Relaxed surfaces of Hf3B4Tl2 (P-6m2)

Miller indices refer to the conventional cell with roughly a = 3.2 Å, c = 15.0 Å. A slab's termination, or an adsorbate's site, needn't be the most stable one. Unless it was free, the lattice is the bulk crystal's, which may come from another functional.

A (0001) slab (4 B, 3 Hf and 2 Tl atoms), relaxed in r2SCAN:
9
Lattice="3.1975 0 0 -1.5988 2.7691 0 0 0 26.8276" pbc="T T F"
Tl 0 1.846 7.428
Hf 0 0 10.032
B 1.599 0.923 11.679
B 0 1.846 11.68
Hf 0 0 13.414
B 1.599 0.923 15.149
B 0 1.846 15.147
Hf 0 0 16.796
Tl 0 1.846 19.399

A (11-20) slab (28 B, 21 Hf and 14 Tl atoms), relaxed in r2SCAN:
63
Lattice="5.5383 0 0 0 14.7229 0 0 0 24.5926" pbc="T T F"
Tl 4.464 5.844 7.037
Tl 4.464 8.878 7.037
Hf 2.831 3.117 7.437
Hf 2.831 11.606 7.437
Hf 2.807 0 7.544
B 0.937 1.712 7.599
B 4.672 1.696 7.606
B 0.937 13.01 7.599
B 4.672 13.027 7.606
Tl 1.727 5.879 8.688
Tl 1.727 8.844 8.688
Hf 0.032 0 9.107
B 1.875 1.712 9.143
Hf 0.02 3.361 9.056
Hf 0.02 11.362 9.056
B 1.875 13.011 9.143
B 3.72 1.712 9.153
B 3.72 13.011 9.153
Tl 4.553 5.918 10.538
Tl 4.553 8.805 10.538
Hf 2.792 0 10.738
B 0.949 1.758 10.717
B 4.634 1.752 10.719
Hf 2.791 3.391 10.683
Hf 2.791 11.331 10.683
B 0.949 12.965 10.717
B 4.634 12.971 10.719
Hf 0.022 0 12.296
B 1.86 1.76 12.296
B 3.721 1.765 12.296
Hf 0.022 3.424 12.296
Tl 1.797 5.922 12.296
Tl 1.797 8.801 12.296
Hf 0.022 11.299 12.296
B 1.86 12.963 12.296
B 3.721 12.957 12.296
Hf 2.792 0 13.855
B 0.949 1.758 13.876
B 4.634 1.752 13.874
Hf 2.791 3.391 13.909
Hf 2.791 11.331 13.909
B 0.949 12.965 13.876
B 4.634 12.971 13.874
Tl 4.553 5.918 14.055
Tl 4.553 8.805 14.055
B 1.875 1.712 15.449
B 3.72 1.712 15.44
B 1.875 13.011 15.449
B 3.72 13.011 15.44
Hf 0.032 0 15.486
Hf 0.02 3.361 15.537
Hf 0.02 11.362 15.537
Tl 1.727 5.879 15.905
Tl 1.727 8.844 15.905
Hf 2.807 0 17.048
B 0.937 1.712 16.993
B 4.672 1.696 16.986
B 0.937 13.01 16.993
B 4.672 13.027 16.986
Hf 2.831 3.117 17.155
Hf 2.831 11.606 17.155
Tl 4.464 5.844 17.556
Tl 4.464 8.878 17.556

A (11-22) slab (28 B, 21 Hf and 14 Tl atoms), relaxed in r2SCAN with the first 25 atoms held:
63
Lattice="5.5383 0 0 0 15.0661 0 0 0 25.8145" pbc="T T F"
Tl 4.615 4.761 11.038
B 1.846 12.02 10.978
B 3.692 12.014 10.977
Hf 0 13.709 11.345
B 1.846 0.331 11.712
B 3.692 0.338 11.713
Tl 4.615 7.59 11.652
Hf 0 1.959 12.065
Hf 2.769 10.053 12.187
B 0.923 11.675 12.539
B 4.615 11.681 12.54
Tl 1.846 4.422 12.6
Hf 2.769 13.37 12.907
Tl 1.846 7.251 13.214
B 0.923 15.065 13.275
B 4.615 15.058 13.274
Hf 2.769 1.62 13.627
Hf 0 9.714 13.749
B 1.846 11.342 14.103
B 3.692 11.335 14.101
Tl 4.615 4.083 14.162
Hf 0 13.03 14.47
Tl 4.615 6.912 14.777
B 1.846 14.719 14.836
B 3.692 14.725 14.838
Hf 5.512 11.383 7.511
Tl 4.821 5.529 7.664
B 1.868 12.697 7.939
B 3.672 12.707 7.945
Tl 4.549 8.493 8.004
Hf 0.001 14.411 8.251
B 1.864 0.997 8.676
B 3.678 0.999 8.672
Hf 0 2.446 8.802
Hf 2.767 10.799 9.053
Tl 1.974 4.956 9.196
B 0.92 12.391 9.453
B 4.613 12.395 9.458
Tl 1.757 7.938 9.586
Hf 2.766 14.068 9.762
B 0.92 0.672 10.181
B 4.62 0.663 10.179
Hf 2.775 2.284 10.458
Hf 0.011 10.421 10.606
Hf 0.011 1.252 15.208
Hf 2.775 9.389 15.356
B 0.92 11.001 15.634
B 4.62 11.01 15.636
Hf 2.766 12.671 16.052
Tl 1.757 3.735 16.229
B 0.92 14.348 16.361
B 4.613 14.344 16.357
Tl 1.974 6.717 16.618
Hf 2.767 0.874 16.762
Hf 0 9.227 17.012
B 1.864 10.676 17.139
B 3.678 10.674 17.142
Hf 0.001 12.328 17.564
Tl 4.549 3.18 17.811
B 1.868 14.042 17.875
B 3.672 14.032 17.87
Tl 4.821 6.144 18.15
Hf 5.512 0.29 18.304

A (10-12) slab (16 B, 12 Hf and 8 Tl atoms), relaxed in r2SCAN with the first 13 atoms held:
36
Lattice="3.1975 0 0 0 15.7301 0 0 0 25.5695" pbc="T T F"
B 1.599 -0.001 11.236
Hf 0 13.78 11.489
B 1.599 11.838 11.744
Tl 0 4.235 11.843
B 0 11.507 12.606
Hf 0 1.226 12.684
Tl 0 6.945 12.862
Hf 1.599 9.629 12.886
B 1.599 15.073 12.961
B 0 14.754 13.827
Hf 1.599 12.805 14.081
B 0 10.863 14.336
Tl 1.599 3.26 14.435
Hf 0 2.857 7.455
B 1.599 1.268 7.934
Tl 1.599 5.25 8.625
B 0 0.869 8.654
Hf 1.599 14.682 8.965
B 0 12.859 9.269
Tl 1.599 8.05 9.607
B 1.599 12.448 9.954
Hf 1.599 2.219 10.119
Hf 0 10.621 10.342
B 0 0.295 10.373
B 1.599 10.535 15.2
Hf 1.599 0.212 15.303
Hf 0 8.637 15.441
B 0 14.104 15.625
Tl 1.599 5.94 15.675
B 1.599 13.688 16.312
Hf 0 11.869 16.614
B 1.599 9.933 16.936
Tl 0 2.296 17.329
B 0 9.493 17.642
Hf 1.599 7.877 18.122
Tl 0 5.12 18.5

A (11-21) slab (28 B, 21 Hf and 14 Tl atoms), relaxed in r2SCAN with the first 25 atoms held:
63
Lattice="5.5383 0 0 2.7691 14.8094 0 0 0 25.8539" pbc="T T F"
B 3.692 12.567 10.858
B 7.384 12.574 10.859
Hf 5.538 14.292 11.045
B 0.923 1.207 11.232
B 4.615 1.2 11.232
Hf 2.769 2.856 11.412
Tl 4.615 5.361 11.684
Tl 4.615 8.24 11.996
Hf 2.769 10.745 12.268
B 4.615 12.401 12.448
B 6.461 12.395 12.447
Hf 2.769 14.119 12.635
B 1.846 1.028 12.821
B 3.692 1.034 12.822
Hf 5.538 2.683 13.001
Tl 1.846 5.189 13.273
Tl 1.846 8.067 13.586
Hf 5.538 10.573 13.858
B 3.692 12.222 14.037
B 7.384 12.228 14.037
Hf 5.538 13.946 14.224
B 0.923 0.861 14.411
B 4.615 0.855 14.411
Hf 2.769 2.511 14.59
Tl 4.615 5.016 14.862
Hf 5.516 11.555 7.488
B 3.679 12.925 7.773
B 7.412 12.907 7.765
Hf 5.546 14.641 7.898
B 0.914 1.542 8.139
B 4.644 1.522 8.142
Hf 2.801 2.949 8.147
Tl 4.518 5.703 8.138
Tl 4.591 8.693 8.31
Hf 2.779 11.143 9.076
B 4.618 12.775 9.311
B 6.463 12.771 9.307
Hf 2.772 14.471 9.435
B 1.852 1.355 9.675
B 3.694 1.358 9.682
Hf 5.534 3.002 9.781
Tl 1.785 5.478 9.778
Tl 1.793 8.407 10.037
Hf 5.55 10.935 10.663
Tl 4.688 7.952 15.34
Hf 2.774 10.423 15.494
B 4.621 12.066 15.6
B 6.459 12.055 15.597
Hf 2.772 13.763 15.833
B 1.849 0.662 15.965
B 3.692 0.666 15.96
Hf 5.533 2.29 16.22
Tl 1.714 4.803 16.892
Tl 2.013 7.816 17.066
B 3.681 11.891 17.13
B 7.41 11.892 17.128
Hf 5.544 10.446 17.173
Hf 5.544 13.591 17.378
B 0.907 0.504 17.503
B 4.639 0.489 17.494
Hf 2.789 1.888 17.803
Tl 4.452 4.496 18.415
Tl 4.882 7.5 18.679

A (21-32) slab (40 B, 30 Hf and 20 Tl atoms), relaxed in r2SCAN with the first 31 atoms held:
90
Lattice="8.4599 0 0 -2.4171 14.8709 0 0 0 25.443" pbc="T T F"
B 3.021 1.177 11.066
Hf 2.417 14.282 11.167
Tl 1.209 5.364 11.309
B 4.23 12.522 11.269
Hf 4.834 2.77 11.645
B 6.043 12.466 11.614
Tl 1.209 8.23 11.716
Hf -0.604 10.775 11.726
B 6.647 1.072 11.756
B 0 1.03 12.102
Hf -0.604 14.134 12.203
Tl 6.647 5.217 12.345
B 1.209 12.374 12.306
Hf 1.813 2.623 12.681
B 3.021 12.319 12.65
B 3.626 0.925 12.792
Tl 6.647 8.083 12.753
Hf 4.834 10.627 12.762
B 5.438 0.882 13.138
Hf 4.834 13.987 13.24
B -1.813 12.227 13.342
Tl 3.626 5.069 13.381
Hf 7.251 2.476 13.717
B 0 12.172 13.686
B 0.604 0.778 13.828
Tl 3.626 7.936 13.789
Hf 1.813 10.48 13.798
B 2.417 0.735 14.175
Hf 1.813 13.84 14.276
Tl 0.604 4.922 14.417
B 3.626 12.08 14.378
Hf 0.068 2.989 7.478
B 1.919 1.706 7.802
Tl 1.698 5.767 7.903
B 3.621 1.569 8.056
Hf 3.034 14.739 8.178
Tl 1.718 8.775 8.295
B 4.921 13.006 8.421
Hf 5.482 3.038 8.49
Tl 7.08 5.643 8.504
Hf -0.003 11.414 8.645
B -1.858 12.899 8.602
B 7.264 1.505 8.746
Tl -1.367 8.594 8.979
B 0.624 1.434 9.064
Hf 0.004 14.564 9.11
B 1.816 12.858 9.244
B 3.622 12.731 9.499
Hf 2.421 3.059 9.587
B 4.237 1.339 9.725
Hf 5.474 11.117 9.698
Tl 4.272 5.515 9.928
B 6.049 1.302 10.055
Hf 5.453 14.451 10.174
Tl 4.21 8.4 10.322
B -1.204 12.675 10.279
Hf 7.857 2.929 10.603
B 0.608 12.645 10.606
B 1.213 1.221 10.74
Hf 2.388 10.939 10.652
B 5.436 12.018 14.705
B 6.047 0.607 14.844
Hf 4.244 2.3 14.794
Hf -1.203 10.313 14.829
Tl 0.55 7.793 15.025
B 7.862 0.578 15.16
Hf -1.215 13.66 15.266
B 0.605 11.944 15.399
B 2.415 11.903 15.722
Hf 1.197 2.137 15.81
Tl 5.956 4.713 15.754
B 3.038 0.505 15.947
Hf 4.205 10.182 15.869
B 4.851 0.402 16.207
Tl 5.996 7.666 16.28
Hf 4.239 13.554 16.332
B 6.031 11.8 16.381
B -0.599 11.726 16.685
B 0.06 0.321 16.836
Hf 6.725 1.829 16.817
Tl 2.957 4.541 16.755
B 1.748 0.195 17.036
Hf 1.2 10.183 17.01
Tl 2.941 7.492 17.208
Hf 1.214 13.384 17.279
B 3.046 11.683 17.393
B 4.75 11.525 17.651
Tl -0.111 4.597 17.877
Hf 6.668 10.305 18.005
Tl -0.058 7.607 18.384

A (21-33) slab (44 B, 33 Hf and 22 Tl atoms), relaxed in r2SCAN with the first 36 atoms held:
99
Lattice="8.4599 0 0 0.6043 15.054 0 0 0 26.0293" pbc="T T F"
B 4.23 12.2 11.024
Hf 2.417 13.962 11.043
B 8.46 0.678 11.064
Tl 1.209 7.888 11.175
Hf 7.856 10.425 11.359
B 6.043 12.121 11.364
Tl 6.647 4.838 11.594
B 3.626 0.526 11.745
Hf 1.813 2.227 11.751
B 1.209 11.981 12.048
B 5.438 0.459 12.088
Hf 7.856 13.744 12.067
Tl 6.647 7.669 12.198
Hf 4.834 10.207 12.383
B 3.021 11.902 12.388
Tl 3.626 4.619 12.618
B 0.604 0.307 12.769
Hf 7.251 2.009 12.775
B 2.417 0.241 13.111
B 6.647 11.763 13.071
Hf 4.834 13.526 13.091
Tl 3.626 7.451 13.222
Hf 1.813 9.989 13.406
B 8.46 11.684 13.411
Tl 0.604 4.401 13.642
B 6.043 0.089 13.792
Hf 4.23 1.791 13.798
B 7.856 0.023 14.135
B 3.626 11.545 14.095
Hf 1.813 13.308 14.114
Tl 0.604 7.233 14.246
Hf 7.251 9.77 14.43
B 5.438 11.466 14.435
Tl 6.043 4.183 14.665
Hf 1.209 1.572 14.822
B 3.626 14.925 14.816
Tl 2.1 5.666 7.145
Hf 5.487 2.723 7.576
Tl 1.672 8.679 7.642
B 7.346 1.44 7.842
Tl 7.292 5.439 8.03
B 0.595 1.273 8.084
Hf 3.034 14.626 8.088
B 4.911 12.883 8.213
Hf 8.448 11.272 8.328
B 6.597 12.756 8.386
Hf 2.442 2.744 8.575
Tl 7.153 8.416 8.63
B 4.232 1.177 8.767
B 1.812 12.674 9.027
Hf 8.462 14.388 9.005
B 6.061 1.083 9.083
Tl 4.356 5.163 9.292
B 3.617 12.532 9.274
Hf 5.47 10.907 9.357
Tl 4.155 8.126 9.605
B 1.216 0.933 9.734
Hf 7.878 2.659 9.714
B 7.253 12.417 10.048
B 3.025 0.886 10.056
Hf 5.45 14.203 10.06
Tl 1.218 5.078 10.35
Hf 2.384 10.665 10.309
B 0.608 12.368 10.371
B 6.653 0.746 10.736
Hf 4.843 2.451 10.726
B 0.599 11.332 15.103
Hf 7.244 13.096 15.107
B 5.444 14.866 15.134
B 2.414 11.246 15.44
Tl 5.985 7.007 15.455
Hf 4.231 9.536 15.45
B 0.606 14.676 15.8
Hf 6.677 1.33 15.877
Tl 2.876 3.971 15.956
B 6.043 11.125 16.12
Hf 4.22 12.856 16.113
B 2.423 14.638 16.125
B 7.85 11.067 16.439
Hf 1.183 9.345 16.465
Hf 3.627 1.086 16.85
Tl 2.971 6.843 16.762
B 6.059 14.514 16.895
Tl 8.404 3.613 17.131
B 3.008 10.918 17.094
B 7.866 14.379 17.144
Hf 1.218 12.66 17.165
B 4.842 10.83 17.392
Tl 8.383 6.554 17.626
Hf 6.629 9.263 17.604
Hf 0.62 0.682 17.84
B 3.082 14.285 17.791
B 4.778 14.14 17.975
Tl 5.273 3.627 18.091
B 8.481 10.728 18.092
Hf 6.645 12.434 18.091
B 1.727 10.55 18.348
Hf 3.651 9.328 18.623
Tl 5.37 6.597 18.805

A (21-30) slab (40 B, 30 Hf and 20 Tl atoms), relaxed in r2SCAN with the first 36 atoms held:
90
Lattice="8.4599 0 0 0 14.7229 0 0 0 25.1175" pbc="T T F"
B 0 1.735 10.64
B 0 12.988 10.64
Hf 1.813 0 10.989
Hf 1.813 3.394 10.989
Hf 1.813 11.329 10.989
B 3.626 1.728 11.338
Tl 3.626 5.914 11.338
Tl 3.626 8.809 11.338
B 3.626 12.995 11.338
B 5.438 1.735 11.687
B 5.438 12.988 11.687
Hf 7.251 0 12.035
Hf 7.251 3.394 12.035
Hf 7.251 11.329 12.035
B 0.604 1.728 12.384
Tl 0.604 5.914 12.384
Tl 0.604 8.809 12.384
B 0.604 12.995 12.384
B 2.417 1.735 12.733
B 2.417 12.988 12.733
Hf 4.23 0 13.082
Hf 4.23 3.394 13.082
Hf 4.23 11.329 13.082
B 6.043 1.728 13.431
Tl 6.043 5.914 13.431
Tl 6.043 8.809 13.431
B 6.043 12.995 13.431
B 7.856 1.735 13.78
B 7.856 12.988 13.78
Hf 1.209 0 14.129
Hf 1.209 3.394 14.129
Hf 1.209 11.329 14.129
B 3.021 1.728 14.478
Tl 3.021 5.914 14.478
Tl 3.021 8.809 14.478
B 3.021 12.995 14.478
B 0.784 1.69 7.637
B 0.784 13.033 7.637
Hf 2.478 3.161 7.82
Hf 2.478 11.561 7.82
Hf 2.469 0 7.888
Tl 4.171 5.858 7.888
Tl 4.171 8.865 7.888
B 4.252 1.731 8.336
B 4.252 12.992 8.336
B 5.967 1.745 8.659
Tl 1.085 5.857 8.697
Tl 1.085 8.866 8.697
B 5.967 12.978 8.659
Hf 7.871 3.187 8.781
Hf 7.871 11.536 8.781
Hf 7.851 0 8.857
B 1.25 1.674 9.306
B 1.25 13.049 9.306
B 3.035 1.709 9.663
B 3.035 13.013 9.663
Hf 4.855 0 9.948
Hf 4.825 3.387 9.94
Tl 6.667 5.887 9.941
Tl 6.667 8.836 9.941
Hf 4.825 11.335 9.94
B 6.652 1.712 10.318
B 6.652 13.011 10.318
B 4.831 1.722 14.804
B 4.831 13 14.804
Hf 6.636 0 15.179
Hf 6.647 3.387 15.188
Hf 6.647 11.336 15.188
B 8.453 1.715 15.465
B 8.453 13.008 15.465
B 1.79 1.683 15.806
Tl 8.398 5.883 15.828
Tl 8.398 8.84 15.828
B 1.79 13.04 15.806
Hf 3.642 0 16.26
Hf 3.627 3.218 16.368
Hf 3.627 11.505 16.368
B 5.527 1.743 16.458
B 5.527 12.98 16.458
B 7.247 1.754 16.796
Tl 5.36 5.865 16.834
Tl 5.36 8.857 16.834
B 7.247 12.969 16.796
Hf 0.57 0 17.229
Hf 0.623 3.157 17.311
Hf 0.623 11.566 17.311
B 2.268 1.663 17.478
B 2.268 13.06 17.478
Tl 2.37 5.844 17.943
Tl 2.37 8.878 17.943

A (21-32) slab (40 B, 30 Hf and 20 Tl atoms), relaxed in r2SCAN with the first 36 atoms held:
90
Lattice="8.4599 0 0 -2.4171 14.8709 0 0 0 25.0158" pbc="T T F"
B 0 1.03 10.609
Hf -0.604 14.134 10.71
B 1.209 12.374 10.812
Tl 6.647 5.217 10.852
Hf 1.813 2.623 11.188
B 3.021 12.319 11.157
B 3.626 0.925 11.299
Tl 6.647 8.083 11.259
Hf 4.834 10.627 11.268
B 5.438 0.882 11.645
Hf 4.834 13.987 11.746
B -1.813 12.227 11.848
Tl 3.626 5.069 11.888
Hf 7.251 2.476 12.224
B 0 12.172 12.193
B 0.604 0.778 12.335
Tl 3.626 7.936 12.295
Hf 1.813 10.48 12.305
B 2.417 0.735 12.681
Hf 1.813 13.84 12.782
Tl 0.604 4.922 12.924
B 3.626 12.08 12.884
B 5.438 12.024 13.229
Hf 4.23 2.328 13.26
Tl 0.604 7.788 13.332
Hf -1.209 10.333 13.341
B 6.043 0.63 13.371
B 7.856 0.588 13.717
Hf -1.209 13.692 13.819
B 0.604 11.932 13.921
Tl 6.043 4.775 13.96
Hf 1.209 2.181 14.296
B 2.417 11.877 14.265
B 3.021 0.483 14.407
Tl 6.043 7.641 14.368
Hf 4.23 10.185 14.377
B 0.795 1.353 7.619
Tl 7.502 5.771 7.565
Tl -1.323 8.766 7.706
Hf 0.063 14.594 7.702
Hf 2.47 2.83 8.009
B 1.899 12.815 7.987
B 3.567 12.745 8.133
Hf 5.438 11.303 8.167
B 4.242 1.329 8.328
Tl 4.334 5.473 8.446
Tl 4.148 8.466 8.649
Hf 5.431 14.464 8.616
B 5.972 1.313 8.652
B -1.207 12.718 8.796
Hf 7.863 2.757 8.932
B 0.599 12.579 9.057
B 1.258 1.179 9.289
Hf 2.459 10.947 9.255
B 3.034 1.148 9.645
Tl 1.305 5.258 9.647
Tl 1.16 8.221 9.646
Hf 2.445 14.316 9.701
B 4.242 12.538 9.809
Hf 4.846 2.768 10.128
B 6.051 12.509 10.146
Hf -0.627 10.808 10.211
B 6.65 1.074 10.293
B 4.837 0.435 14.714
B 6.046 11.787 14.94
Hf 4.224 13.546 14.851
Hf 6.637 2.02 15.343
Tl 2.902 4.561 15.298
B -0.592 11.759 15.276
B -0.01 0.319 15.369
Hf 1.205 10.022 15.384
B 1.785 0.264 15.71
Tl 3.029 7.527 15.803
B 3.016 11.657 15.941
Hf 1.216 13.415 15.939
B 4.839 11.572 16.231
B 5.529 0.21 16.36
Tl -0.08 4.4 16.381
Hf 3.655 1.69 16.455
Hf 6.648 10.025 16.528
B 7.259 0.111 16.694
Tl -0.068 7.356 16.699
B 0.04 11.479 16.93
Hf -1.789 13.26 16.897
B 1.737 11.341 17.194
B 2.268 0.056 17.369
Hf 0.553 1.479 17.381
Tl 5.269 4.429 17.439
Hf 3.672 10.146 17.546
Tl 5.412 7.44 17.873
